Relaxed surfaces of TiSi39C40 (Pm)

Miller indices refer to the conventional cell with roughly a = 5.3 Å, b = 15.4 Å, c = 10.2 Å, beta = 100.0°. A slab's termination, or an adsorbate's site, needn't be the most stable one. Unless it was free, the lattice is the bulk crystal's, which may come from another functional.

A (010) slab (40 C, 39 Si and 1 Ti atoms), relaxed in RPBE with the first 40 atoms held:
80
Lattice="5.3993 0 0 -1.7979 10.189 0 0 0 28.7342" pbc="T T F"
C 2.7 3.228 6.095
C -0.904 5.748 6.115
C 0.919 0.722 6.161
C 0.85 8.334 6.186
Si 1.099 2.468 6.368
Si 2.897 4.979 6.369
Si -0.731 7.507 6.363
Si 0.706 10.089 6.357
Si 0 0.02 7.626
Si 3.596 2.555 7.6
Si 0.007 5.101 7.616
C 1.786 5.758 7.649
Si 1.802 7.657 7.64
C 3.577 8.299 7.649
C 3.616 0.648 7.657
C -0.02 3.204 7.663
C 0.89 0.627 9.232
Si 0.905 2.543 9.235
C 2.709 3.176 9.217
Si 2.713 5.088 9.233
C -0.887 5.724 9.22
Si -0.889 7.635 9.236
C 0.908 8.27 9.233
Si 0.895 10.185 9.236
C 3.603 0.633 10.783
Si 3.601 2.549 10.778
C 0 3.187 10.779
Si 0.001 5.096 10.778
C 1.8 5.729 10.777
Si 1.801 7.639 10.778
C 3.6 8.27 10.78
Si -1.798 10.185 10.79
C 0.902 0.634 12.335
Si 0.9 2.549 12.335
C 2.699 3.186 12.335
Si 2.7 5.096 12.335
C -0.899 5.728 12.335
Si -0.899 7.638 12.335
C 0.9 8.27 12.335
Si 0.901 10.187 12.335
C 3.6 0.633 13.886
Si 3.601 2.547 13.885
C 0 3.186 13.888
Si 0.003 5.096 13.89
C 1.801 5.731 13.889
Si 1.802 7.641 13.888
C 3.6 8.271 13.887
Si -1.798 10.188 13.889
Si 2.696 0.004 15.446
C 0.896 0.631 15.438
Si 0.899 2.544 15.443
C 2.696 3.19 15.437
Si 2.702 5.099 15.447
Si -0.899 7.645 15.447
C 0.899 8.274 15.446
C -0.897 5.733 15.45
C 3.599 0.637 16.994
Si 3.607 2.547 16.974
C 0.006 3.188 17
Si 0.017 5.099 16.995
C 1.818 5.727 17.009
Si 1.812 7.638 16.985
C 3.607 8.271 17.001
Si 3.599 10.187 17.007
C 0.918 0.645 18.512
Si 2.702 0.018 18.587
Si 0.903 2.532 18.579
C 2.682 3.21 18.55
Si 2.714 5.108 18.612
C -0.904 5.759 18.597
Si -0.903 7.685 18.603
C 0.882 8.304 18.567
Si 3.78 2.443 19.836
Si 1.984 7.531 19.845
Si 0.208 4.957 19.869
C 3.568 0.689 20.095
C 0.006 3.176 20.133
C 1.796 5.758 20.116
C 3.549 8.386 20.059
Ti 0.049 0.12 20.327

A (010) slab with C added as an adsorbate (81 C, 78 Si and 2 Ti atoms), relaxed in RPBE with the first 80 atoms held:
161
Lattice="-10.7985 0 0 -3.6014 -10.189 0 0 0 28.7342" pbc="T T F"
C -11.7 -6.961 6.095
C -6.301 -6.961 6.095
C -9.904 -4.441 6.115
C -4.505 -4.441 6.115
C -13.481 -9.467 6.161
C -8.082 -9.467 6.161
C -8.151 -1.855 6.186
C -2.752 -1.855 6.186
Si -13.301 -7.721 6.368
Si -7.902 -7.721 6.368
Si -11.503 -5.21 6.369
Si -6.103 -5.21 6.369
Si -9.731 -2.682 6.363
Si -4.332 -2.682 6.363
Si -8.295 -0.1 6.357
Si -2.896 -0.1 6.357
Si -9.001 -10.169 7.626
Si -3.602 -10.169 7.626
Si -10.804 -7.634 7.6
Si -5.405 -7.634 7.6
Si -8.994 -5.088 7.616
Si -3.594 -5.088 7.616
C -7.214 -4.431 7.649
C -1.815 -4.431 7.649
Si -7.199 -2.532 7.64
Si -1.799 -2.532 7.64
C -10.823 -1.89 7.649
C -5.424 -1.89 7.649
C -10.784 -9.541 7.657
C -5.385 -9.541 7.657
C -9.02 -6.985 7.663
C -3.621 -6.985 7.663
C -13.51 -9.562 9.232
C -8.111 -9.562 9.232
Si -13.495 -7.646 9.235
Si -8.095 -7.646 9.235
C -11.691 -7.013 9.217
C -6.292 -7.013 9.217
Si -11.687 -5.101 9.233
Si -6.288 -5.101 9.233
C -9.887 -4.465 9.22
C -4.488 -4.465 9.22
Si -9.89 -2.554 9.236
Si -4.49 -2.554 9.236
C -8.092 -1.919 9.233
C -2.693 -1.919 9.233
Si -8.106 -0.004 9.236
Si -2.706 -0.004 9.236
C -10.797 -9.556 10.783
C -5.398 -9.556 10.783
Si -10.799 -7.64 10.778
Si -5.4 -7.64 10.778
C -9.001 -7.002 10.779
C -3.602 -7.002 10.779
Si -9 -5.093 10.778
Si -3.601 -5.093 10.778
C -7.2 -4.46 10.777
C -1.801 -4.46 10.777
Si -7.2 -2.55 10.778
Si -1.8 -2.55 10.778
C -10.8 -1.919 10.78
C -5.401 -1.919 10.78
Si -10.798 -0.004 10.79
Si -5.399 -0.004 10.79
C -13.498 -9.555 12.335
C -8.098 -9.555 12.335
Si -8.1 -7.64 12.335
Si -2.701 -7.64 12.335
C -11.7 -7.003 12.335
C -6.301 -7.003 12.335
Si -11.7 -5.093 12.335
Si -6.3 -5.093 12.335
C -9.9 -4.461 12.335
C -4.501 -4.461 12.335
Si -9.9 -2.551 12.335
Si -4.5 -2.551 12.335
C -8.101 -1.919 12.335
C -2.701 -1.919 12.335
Si -8.1 -0.002 12.335
Si -2.7 -0.002 12.335
C -10.8 -9.556 13.884
C -5.401 -9.556 13.887
Si -10.799 -7.643 13.881
Si -5.401 -7.641 13.885
C -9.002 -7.002 13.886
C -3.603 -7.002 13.886
Si -8.997 -5.093 13.891
Si -3.598 -5.093 13.89
C -7.198 -4.459 13.891
C -1.8 -4.458 13.888
Si -7.2 -2.548 13.892
Si -1.799 -2.548 13.888
C -10.799 -1.919 13.889
C -5.4 -1.918 13.89
Si -5.399 0 13.889
Si -0.001 -0.002 13.888
Si -6.306 -10.183 15.447
C -13.505 -9.561 15.436
C -8.106 -9.556 15.438
Si -8.103 -7.644 15.439
Si -2.705 -7.648 15.438
C -11.706 -6.999 15.43
C -6.306 -6.999 15.438
Si -11.696 -5.089 15.444
Si -9.893 -2.546 15.448
Si -4.5 -2.543 15.447
C -2.701 -1.913 15.447
Si -8.103 -0.001 15.441
Si -6.3 -5.088 15.453
C -9.896 -4.457 15.454
C -4.498 -4.455 15.453
C -8.096 -1.918 15.452
Si -9 -10.18 17.015
C -10.803 -9.553 16.987
C -5.406 -9.559 16.997
Si -10.797 -7.643 16.961
Si -5.397 -7.648 16.974
C -9 -6.999 16.994
C -3.6 -7.004 16.992
Si -8.981 -5.09 17.003
Si -3.581 -5.096 16.992
C -7.182 -4.458 17.017
C -1.781 -4.456 17.003
Si -7.196 -2.549 17.011
Si -1.779 -2.549 16.982
C -10.78 -1.926 17.007
C -5.4 -1.912 17.003
Si -0.008 -0.007 17.006
C -8.094 -9.552 18.527
C -13.489 -9.544 18.506
C -11.736 -6.955 18.516
C -6.321 -6.98 18.548
Si -4.488 -2.535 18.539
Si -11.715 -10.177 18.564
Si -6.321 -10.177 18.592
Si -8.097 -7.676 18.553
Si -2.708 -7.659 18.568
Si -11.683 -5.067 18.604
Si -6.3 -5.079 18.624
C -9.885 -4.453 18.62
C -4.505 -4.441 18.599
Si -9.881 -2.514 18.615
C -8.088 -1.896 18.582
C -2.716 -1.896 18.563
Si -5.22 -7.752 19.831
Si -10.657 -7.696 19.805
Si -1.606 -2.663 19.84
Si -8.771 -5.274 19.912
Si -3.384 -5.241 19.865
C -10.859 -9.44 20.032
Si -7.156 -2.666 20.041
C -5.344 -1.812 20.014
C -5.429 -9.506 20.087
C -3.594 -7.02 20.127
C -1.8 -4.435 20.117
C -10.842 -1.809 20.059
C -8.994 -7.077 20.15
C -7.192 -4.479 20.16
Ti -14.354 -10.072 20.326
Ti -9.006 -9.815 20.468
C -6.164 -1.476 21.048

A (010) slab with C added as an adsorbate (81 C, 78 Si and 2 Ti atoms), relaxed in RPBE with the first 80 atoms held:
161
Lattice="-10.7985 0 0 -3.6014 -10.189 0 0 0 28.7342" pbc="T T F"
Ti -14.346 -10.072 5.914
Ti -8.947 -10.072 5.914
C -10.827 -9.503 6.143
C -5.428 -9.503 6.143
C -8.991 -7.016 6.102
C -3.592 -7.016 6.102
C -7.202 -4.433 6.117
C -1.803 -4.433 6.117
C -10.848 -1.805 6.177
C -5.449 -1.805 6.177
Si -10.615 -7.749 6.398
Si -5.216 -7.749 6.398
Si -8.79 -5.234 6.365
Si -3.39 -5.234 6.365
Si -7.013 -2.66 6.389
Si -1.614 -2.66 6.389
Si -11.684 -5.083 7.621
Si -6.284 -5.083 7.621
C -9.903 -4.431 7.637
C -4.503 -4.431 7.637
Si -9.901 -2.505 7.633
Si -4.502 -2.505 7.633
Si -11.693 -10.173 7.652
Si -6.294 -10.173 7.652
C -13.477 -9.546 7.73
C -8.077 -9.546 7.73
Si -13.493 -7.66 7.655
Si -8.094 -7.66 7.655
C -11.715 -6.981 7.682
C -6.315 -6.981 7.682
C -8.116 -1.888 7.668
C -2.717 -1.888 7.668
C -10.796 -9.557 9.245
C -5.397 -9.557 9.245
C -8.992 -7.003 9.233
C -3.593 -7.003 9.233
Si -8.984 -5.091 9.239
Si -3.584 -5.091 9.239
C -7.182 -4.463 9.223
C -1.783 -4.463 9.223
Si -7.185 -2.552 9.247
Si -1.786 -2.552 9.247
C -10.789 -1.921 9.237
C -5.39 -1.921 9.237
Si -10.794 -0.002 9.24
Si -5.395 -0.002 9.24
Si -10.789 -7.647 9.255
Si -5.389 -7.647 9.255
C -13.497 -9.557 10.816
C -8.098 -9.557 10.816
Si -8.1 -7.641 10.791
Si -2.701 -7.641 10.791
C -11.7 -7.003 10.785
C -6.301 -7.003 10.785
Si -11.699 -5.092 10.784
Si -6.3 -5.092 10.784
C -9.9 -4.459 10.786
C -4.5 -4.459 10.786
Si -9.899 -2.551 10.789
Si -4.499 -2.551 10.789
C -8.099 -1.918 10.786
C -2.7 -1.918 10.786
Si -8.099 -0.001 10.795
Si -2.699 -0.001 10.795
C -10.797 -9.556 12.348
C -5.398 -9.556 12.348
Si -10.799 -7.64 12.343
Si -5.4 -7.64 12.343
C -9.001 -7.002 12.344
C -3.602 -7.002 12.344
Si -9 -5.093 12.343
Si -3.601 -5.093 12.343
C -7.2 -4.46 12.342
C -1.801 -4.46 12.342
Si -7.2 -2.55 12.343
Si -1.8 -2.55 12.343
C -10.8 -1.919 12.345
C -5.401 -1.919 12.345
Si -10.798 -0.004 12.355
Si -5.399 -0.004 12.355
C -13.499 -9.555 13.904
C -8.102 -9.556 13.906
Si -8.1 -7.642 13.899
Si -2.7 -7.641 13.9
C -11.699 -7.004 13.9
C -6.301 -7.003 13.898
Si -11.7 -5.095 13.898
Si -6.299 -5.094 13.897
C -9.901 -4.458 13.896
C -4.502 -4.46 13.894
Si -4.501 -2.55 13.898
Si -9.901 -2.546 13.9
C -8.101 -1.917 13.896
C -2.704 -1.918 13.892
Si -8.101 0 13.902
Si -2.702 -0.002 13.899
Si -9.001 -5.091 15.449
Si -1.802 -2.549 15.447
Si -3.601 -10.188 15.456
C -10.8 -9.552 15.461
C -5.4 -9.554 15.453
Si -10.803 -7.637 15.467
Si -5.4 -7.64 15.458
C -9.002 -7 15.455
C -3.602 -7 15.454
Si -3.597 -5.091 15.45
C -7.202 -4.458 15.456
C -1.8 -4.459 15.452
Si -7.206 -2.545 15.457
C -10.803 -1.914 15.453
C -5.408 -1.917 15.455
Si -5.402 -0.001 15.459
Si -11.709 -10.186 17.012
C -13.509 -9.553 17.004
C -8.111 -9.565 17.009
Si -8.092 -7.655 16.995
Si -13.495 -7.641 17.005
C -11.693 -7.003 17.028
C -6.29 -7.012 17.017
Si -11.707 -5.097 17.01
Si -6.277 -5.102 16.991
C -4.486 -4.464 17.006
C -9.907 -4.447 17.004
Si -4.498 -2.551 16.999
Si -9.9 -2.53 17.011
C -8.1 -1.914 17.01
C -2.699 -1.918 16.992
Si -2.707 -0.006 16.998
Si -8.958 -5.112 18.5
Si -9.009 -10.168 18.617
Si -3.603 -10.167 18.598
C -10.789 -9.528 18.593
C -5.386 -9.538 18.574
Si -5.397 -7.636 18.633
C -9.018 -6.988 18.568
C -3.613 -6.988 18.583
Si -3.591 -5.087 18.604
C -7.204 -4.437 18.578
C -1.814 -4.433 18.562
Si -7.225 -2.53 18.613
Si -1.802 -2.529 18.583
C -10.822 -1.884 18.563
C -5.442 -1.892 18.589
Si -10.821 -7.61 18.658
Si -13.304 -7.733 19.903
Si -7.892 -7.729 19.858
Si -6.085 -5.217 19.853
C -9.88 -4.449 19.943
Si -4.337 -2.68 19.865
Si -8.276 -0.096 19.92
Si -2.895 -0.097 19.875
Si -11.705 -5.167 20.034
Si -9.84 -2.489 20.046
C -2.761 -1.85 20.029
C -13.486 -9.488 20.078
C -8.083 -9.468 20.078
C -6.297 -6.963 20.138
C -4.493 -4.443 20.114
C -8.144 -1.857 20.091
C -11.707 -6.961 20.19
C -10.69 -3.89 20.918

A (010) slab with C added as an adsorbate (81 C, 78 Si and 2 Ti atoms), relaxed in RPBE with the first 80 atoms held:
161
Lattice="-10.7985 0 0 -3.6014 -10.189 0 0 0 28.7342" pbc="T T F"
C -11.7 -6.961 6.095
C -6.301 -6.961 6.095
C -9.904 -4.441 6.115
C -4.505 -4.441 6.115
C -13.481 -9.467 6.161
C -8.082 -9.467 6.161
C -8.151 -1.855 6.186
C -2.752 -1.855 6.186
Si -13.301 -7.721 6.368
Si -7.902 -7.721 6.368
Si -11.503 -5.21 6.369
Si -6.103 -5.21 6.369
Si -9.731 -2.682 6.363
Si -4.332 -2.682 6.363
Si -8.295 -0.1 6.357
Si -2.896 -0.1 6.357
Si -9.001 -10.169 7.626
Si -3.602 -10.169 7.626
Si -10.804 -7.634 7.6
Si -5.405 -7.634 7.6
Si -8.994 -5.088 7.616
Si -3.594 -5.088 7.616
C -7.214 -4.431 7.649
C -1.815 -4.431 7.649
Si -7.199 -2.532 7.64
Si -1.799 -2.532 7.64
C -10.823 -1.89 7.649
C -5.424 -1.89 7.649
C -10.784 -9.541 7.657
C -5.385 -9.541 7.657
C -9.02 -6.985 7.663
C -3.621 -6.985 7.663
C -13.51 -9.562 9.232
C -8.111 -9.562 9.232
Si -13.495 -7.646 9.235
Si -8.095 -7.646 9.235
C -11.691 -7.013 9.217
C -6.292 -7.013 9.217
Si -11.687 -5.101 9.233
Si -6.288 -5.101 9.233
C -9.887 -4.465 9.22
C -4.488 -4.465 9.22
Si -9.89 -2.554 9.236
Si -4.49 -2.554 9.236
C -8.092 -1.919 9.233
C -2.693 -1.919 9.233
Si -8.106 -0.004 9.236
Si -2.706 -0.004 9.236
C -10.797 -9.556 10.783
C -5.398 -9.556 10.783
Si -10.799 -7.64 10.778
Si -5.4 -7.64 10.778
C -9.001 -7.002 10.779
C -3.602 -7.002 10.779
Si -9 -5.093 10.778
Si -3.601 -5.093 10.778
C -7.2 -4.46 10.777
C -1.801 -4.46 10.777
Si -7.2 -2.55 10.778
Si -1.8 -2.55 10.778
C -10.8 -1.919 10.78
C -5.401 -1.919 10.78
Si -10.798 -0.004 10.79
Si -5.399 -0.004 10.79
C -13.498 -9.555 12.335
C -8.098 -9.555 12.335
Si -8.1 -7.64 12.335
Si -2.701 -7.64 12.335
C -11.7 -7.003 12.335
C -6.301 -7.003 12.335
Si -11.7 -5.093 12.335
Si -6.3 -5.093 12.335
C -9.9 -4.461 12.335
C -4.501 -4.461 12.335
Si -9.9 -2.551 12.335
Si -4.5 -2.551 12.335
C -8.101 -1.919 12.335
C -2.701 -1.919 12.335
Si -8.1 -0.002 12.335
Si -2.7 -0.002 12.335
C -10.801 -9.556 13.887
C -5.4 -9.555 13.885
Si -10.798 -7.643 13.884
Si -5.398 -7.642 13.885
C -9.001 -7.002 13.887
C -3.6 -7.003 13.89
Si -8.997 -5.093 13.889
Si -3.6 -5.093 13.89
C -7.2 -4.458 13.887
C -1.801 -4.457 13.889
Si -7.2 -2.548 13.888
Si -1.801 -2.544 13.891
C -10.8 -1.918 13.891
C -5.402 -1.918 13.886
Si -5.4 -0.002 13.888
Si 0 0 13.891
Si -11.706 -10.187 15.446
Si -6.304 -10.185 15.442
C -13.504 -9.556 15.443
C -8.104 -9.558 15.435
Si -8.098 -7.646 15.44
C -11.701 -6.999 15.44
C -6.301 -6.999 15.439
Si -11.698 -5.09 15.438
Si -6.293 -5.089 15.441
C -4.496 -4.457 15.447
Si -4.499 -2.546 15.445
C -8.105 -1.916 15.446
C -2.701 -1.913 15.446
Si -2.703 -7.643 15.451
C -9.899 -4.455 15.452
Si -9.904 -2.541 15.456
Si -3.603 -10.184 17.017
C -10.802 -9.56 16.994
C -5.401 -9.548 16.988
Si -10.786 -7.656 16.969
Si -5.39 -7.641 16.979
C -8.99 -7.003 16.997
C -3.594 -6.995 17.01
Si -8.969 -5.093 16.986
Si -3.603 -5.089 17.005
C -7.178 -4.461 17
C -1.801 -4.446 16.996
Si -7.192 -2.549 16.987
Si -1.795 -2.529 17.001
C -10.796 -1.915 17.015
C -5.395 -1.919 16.996
Si -5.403 -0.004 17.004
C -13.486 -9.53 18.528
C -8.084 -9.542 18.506
C -11.708 -6.985 18.544
Si -11.642 -5.107 18.487
Si -11.704 -10.172 18.591
Si -6.305 -10.17 18.568
Si -8.089 -7.66 18.576
Si -2.711 -7.633 18.607
C -6.309 -6.984 18.559
Si -6.279 -5.08 18.599
C -9.889 -4.438 18.588
C -4.501 -4.433 18.572
Si -9.923 -2.503 18.627
Si -4.503 -2.504 18.597
C -8.131 -1.889 18.569
C -2.713 -1.882 18.551
Si -10.604 -7.758 19.824
Si -7.018 -2.658 19.84
Si -5.221 -7.758 19.866
Si -8.771 -5.241 19.858
C -1.779 -4.461 19.926
Si -3.582 -5.186 20.036
Si -1.708 -2.462 20.023
C -5.459 -1.797 20.042
C -10.829 -9.503 20.095
C -5.436 -9.522 20.086
C -8.986 -7.017 20.131
C -7.189 -4.435 20.112
C -10.82 -1.815 20.12
C -3.602 -7.012 20.182
Ti -14.349 -10.073 20.344
Ti -8.947 -10.076 20.325
C -2.562 -3.876 20.904

A (010) slab with C added as an adsorbate (81 C, 78 Si and 2 Ti atoms), relaxed in RPBE with the first 80 atoms held:
161
Lattice="-10.7985 0 0 -3.6014 -10.189 0 0 0 28.7342" pbc="T T F"
Ti -14.346 -10.072 5.914
Ti -8.947 -10.072 5.914
C -10.827 -9.503 6.143
C -5.428 -9.503 6.143
C -8.991 -7.016 6.102
C -3.592 -7.016 6.102
C -7.202 -4.433 6.117
C -1.803 -4.433 6.117
C -10.848 -1.805 6.177
C -5.449 -1.805 6.177
Si -10.615 -7.749 6.398
Si -5.216 -7.749 6.398
Si -8.79 -5.234 6.365
Si -3.39 -5.234 6.365
Si -7.013 -2.66 6.389
Si -1.614 -2.66 6.389
Si -11.684 -5.083 7.621
Si -6.284 -5.083 7.621
C -9.903 -4.431 7.637
C -4.503 -4.431 7.637
Si -9.901 -2.505 7.633
Si -4.502 -2.505 7.633
Si -11.693 -10.173 7.652
Si -6.294 -10.173 7.652
C -13.477 -9.546 7.73
C -8.077 -9.546 7.73
Si -13.493 -7.66 7.655
Si -8.094 -7.66 7.655
C -11.715 -6.981 7.682
C -6.315 -6.981 7.682
C -8.116 -1.888 7.668
C -2.717 -1.888 7.668
C -10.796 -9.557 9.245
C -5.397 -9.557 9.245
C -8.992 -7.003 9.233
C -3.593 -7.003 9.233
Si -8.984 -5.091 9.239
Si -3.584 -5.091 9.239
C -7.182 -4.463 9.223
C -1.783 -4.463 9.223
Si -7.185 -2.552 9.247
Si -1.786 -2.552 9.247
C -10.789 -1.921 9.237
C -5.39 -1.921 9.237
Si -10.794 -0.002 9.24
Si -5.395 -0.002 9.24
Si -10.789 -7.647 9.255
Si -5.389 -7.647 9.255
C -13.497 -9.557 10.816
C -8.098 -9.557 10.816
Si -8.1 -7.641 10.791
Si -2.701 -7.641 10.791
C -11.7 -7.003 10.785
C -6.301 -7.003 10.785
Si -11.699 -5.092 10.784
Si -6.3 -5.092 10.784
C -9.9 -4.459 10.786
C -4.5 -4.459 10.786
Si -9.899 -2.551 10.789
Si -4.499 -2.551 10.789
C -8.099 -1.918 10.786
C -2.7 -1.918 10.786
Si -8.099 -0.001 10.795
Si -2.699 -0.001 10.795
C -10.797 -9.556 12.348
C -5.398 -9.556 12.348
Si -10.799 -7.64 12.343
Si -5.4 -7.64 12.343
C -9.001 -7.002 12.344
C -3.602 -7.002 12.344
Si -9 -5.093 12.343
Si -3.601 -5.093 12.343
C -7.2 -4.46 12.342
C -1.801 -4.46 12.342
Si -7.2 -2.55 12.343
Si -1.8 -2.55 12.343
C -10.8 -1.919 12.345
C -5.401 -1.919 12.345
Si -10.798 -0.004 12.355
Si -5.399 -0.004 12.355
C -13.5 -9.557 13.909
C -8.1 -9.555 13.905
Si -8.1 -7.641 13.898
Si -2.703 -7.642 13.902
C -11.702 -7.002 13.896
C -6.301 -7.004 13.897
Si -11.701 -5.091 13.898
Si -6.301 -5.095 13.898
C -9.901 -4.459 13.899
C -4.502 -4.461 13.895
Si -4.5 -2.551 13.897
Si -9.9 -2.55 13.901
C -8.102 -1.918 13.892
C -2.703 -1.916 13.892
Si -8.102 -0.002 13.898
Si -2.7 -0.001 13.9
Si -10.804 -7.638 15.448
Si -7.203 -2.55 15.447
Si -1.802 -2.548 15.447
C -10.799 -9.553 15.454
C -5.398 -9.552 15.455
Si -5.398 -7.637 15.456
C -9.004 -7 15.453
C -3.601 -7.003 15.458
Si -9.007 -5.089 15.466
Si -3.601 -5.093 15.455
C -7.206 -4.46 15.456
C -1.803 -4.457 15.451
C -10.803 -1.916 15.46
C -5.405 -1.917 15.453
Si -5.398 0 15.458
Si 0.001 0 15.466
C -13.507 -9.559 17.022
C -8.106 -9.558 17.008
Si -8.082 -7.642 16.991
Si -2.711 -7.648 17.017
C -11.71 -6.994 17.004
C -6.288 -7.007 17.011
Si -11.701 -5.076 17.011
Si -6.297 -5.095 17.003
C -9.9 -4.461 17.027
C -4.494 -4.465 17.011
Si -9.896 -2.55 17.01
Si -4.491 -2.555 16.994
C -8.096 -1.923 16.993
C -2.694 -1.915 16.994
Si -8.111 -0.014 16.993
Si -2.701 -0.003 17.001
Si -10.756 -7.666 18.499
Si -14.387 -10.163 18.644
Si -8.997 -10.178 18.609
C -10.779 -9.55 18.565
C -5.38 -9.539 18.583
Si -5.407 -7.629 18.625
C -9.007 -6.985 18.56
C -3.62 -6.989 18.577
Si -9.031 -5.077 18.647
Si -3.6 -5.082 18.615
C -7.238 -4.431 18.591
C -1.818 -4.425 18.558
Si -7.204 -2.53 18.587
Si -1.801 -2.527 18.584
C -10.817 -1.887 18.605
C -5.425 -1.892 18.578
Si -7.891 -7.728 19.857
C -11.642 -6.964 19.933
Si -6.115 -5.205 19.861
Si -9.728 -2.675 19.916
Si -4.337 -2.68 19.866
Si -8.314 -0.095 19.868
Si -2.891 -0.101 19.883
Si -13.494 -7.696 20.049
Si -11.609 -5.044 20.019
C -2.754 -1.857 20.043
C -8.141 -1.845 20.038
C -13.495 -9.483 20.15
C -8.083 -9.471 20.075
C -6.297 -6.96 20.136
C -4.521 -4.435 20.105
C -9.915 -4.43 20.184
C -12.461 -6.433 20.923

A (010) slab with C added as an adsorbate (81 C, 78 Si and 2 Ti atoms), relaxed in RPBE with the first 80 atoms held:
161
Lattice="-10.7985 0 0 -3.6014 -10.189 0 0 0 28.7342" pbc="T T F"
C -11.7 -6.961 6.095
C -6.301 -6.961 6.095
C -9.904 -4.441 6.115
C -4.505 -4.441 6.115
C -13.481 -9.467 6.161
C -8.082 -9.467 6.161
C -8.151 -1.855 6.186
C -2.752 -1.855 6.186
Si -13.301 -7.721 6.368
Si -7.902 -7.721 6.368
Si -11.503 -5.21 6.369
Si -6.103 -5.21 6.369
Si -9.731 -2.682 6.363
Si -4.332 -2.682 6.363
Si -8.295 -0.1 6.357
Si -2.896 -0.1 6.357
Si -9.001 -10.169 7.626
Si -3.602 -10.169 7.626
Si -10.804 -7.634 7.6
Si -5.405 -7.634 7.6
Si -8.994 -5.088 7.616
Si -3.594 -5.088 7.616
C -7.214 -4.431 7.649
C -1.815 -4.431 7.649
Si -7.199 -2.532 7.64
Si -1.799 -2.532 7.64
C -10.823 -1.89 7.649
C -5.424 -1.89 7.649
C -10.784 -9.541 7.657
C -5.385 -9.541 7.657
C -9.02 -6.985 7.663
C -3.621 -6.985 7.663
C -13.51 -9.562 9.232
C -8.111 -9.562 9.232
Si -13.495 -7.646 9.235
Si -8.095 -7.646 9.235
C -11.691 -7.013 9.217
C -6.292 -7.013 9.217
Si -11.687 -5.101 9.233
Si -6.288 -5.101 9.233
C -9.887 -4.465 9.22
C -4.488 -4.465 9.22
Si -9.89 -2.554 9.236
Si -4.49 -2.554 9.236
C -8.092 -1.919 9.233
C -2.693 -1.919 9.233
Si -8.106 -0.004 9.236
Si -2.706 -0.004 9.236
C -10.797 -9.556 10.783
C -5.398 -9.556 10.783
Si -10.799 -7.64 10.778
Si -5.4 -7.64 10.778
C -9.001 -7.002 10.779
C -3.602 -7.002 10.779
Si -9 -5.093 10.778
Si -3.601 -5.093 10.778
C -7.2 -4.46 10.777
C -1.801 -4.46 10.777
Si -7.2 -2.55 10.778
Si -1.8 -2.55 10.778
C -10.8 -1.919 10.78
C -5.401 -1.919 10.78
Si -10.798 -0.004 10.79
Si -5.399 -0.004 10.79
C -13.498 -9.555 12.335
C -8.098 -9.555 12.335
Si -8.1 -7.64 12.335
Si -2.701 -7.64 12.335
C -11.7 -7.003 12.335
C -6.301 -7.003 12.335
Si -11.7 -5.093 12.335
Si -6.3 -5.093 12.335
C -9.9 -4.461 12.335
C -4.501 -4.461 12.335
Si -9.9 -2.551 12.335
Si -4.5 -2.551 12.335
C -8.101 -1.919 12.335
C -2.701 -1.919 12.335
Si -8.1 -0.002 12.335
Si -2.7 -0.002 12.335
C -10.799 -9.556 13.887
C -5.4 -9.557 13.887
Si -10.799 -7.643 13.882
Si -5.399 -7.643 13.882
C -9.003 -7.001 13.882
C -3.602 -7.003 13.886
Si -8.998 -5.091 13.889
Si -3.599 -5.093 13.891
C -7.199 -4.459 13.889
C -1.802 -4.458 13.888
Si -7.201 -2.548 13.891
Si -1.801 -2.548 13.89
C -10.802 -1.918 13.888
C -5.4 -1.919 13.896
Si -10.797 -0.002 13.891
Si -5.399 -0.002 13.888
C -13.501 -9.562 15.442
C -8.103 -9.558 15.435
Si -13.501 -7.649 15.439
Si -8.101 -7.645 15.427
C -11.706 -6.999 15.431
C -6.303 -7.003 15.434
Si -11.7 -5.087 15.445
Si -6.301 -5.091 15.448
C -9.902 -4.451 15.447
Si -9.899 -2.543 15.449
C -8.099 -1.916 15.446
Si -8.101 -0.001 15.448
Si -6.3 -10.185 15.45
C -4.5 -4.456 15.455
Si -4.5 -2.545 15.458
C -2.702 -1.914 15.452
Si -9.003 -10.176 17.008
C -10.799 -9.554 16.999
C -5.395 -9.566 17.002
Si -5.386 -7.655 16.966
Si -10.8 -7.644 16.965
C -9.009 -6.982 16.968
C -3.594 -7.008 16.992
Si -8.989 -5.078 16.991
Si -3.583 -5.1 16.995
C -7.187 -4.457 17.003
C -1.787 -4.457 17.007
Si -7.199 -2.552 17
Si -1.794 -2.548 16.996
C -10.785 -1.929 17.015
C -5.405 -1.911 17.025
Si -10.791 -0.009 17.021
C -13.461 -9.549 18.524
C -8.072 -9.504 18.476
Si -8.077 -7.635 18.483
C -11.734 -6.959 18.519
C -6.305 -6.974 18.524
Si -11.676 -10.185 18.608
Si -6.318 -10.172 18.603
Si -13.504 -7.663 18.573
Si -11.691 -5.067 18.609
Si -6.308 -5.083 18.605
C -9.893 -4.465 18.609
C -4.514 -4.45 18.6
Si -4.517 -2.555 18.576
Si -9.883 -2.521 18.618
C -8.077 -1.906 18.567
C -2.75 -1.89 18.589
Si -10.7 -7.729 19.832
Si -5.213 -7.739 19.821
Si -8.777 -5.309 19.879
Si -3.385 -5.24 19.871
Si -1.622 -2.654 19.86
C -10.773 -9.488 20.078
C -5.419 -9.487 20.078
C -8.991 -7.118 20.134
C -3.588 -7.016 20.129
C -7.213 -4.505 20.123
C -1.803 -4.43 20.12
Si -7.202 -2.686 20.059
C -10.85 -1.808 20.051
Ti -14.354 -10.07 20.334
C -5.461 -1.958 20.253
Ti -8.793 -9.428 20.433
C -4.795 -1.106 20.981
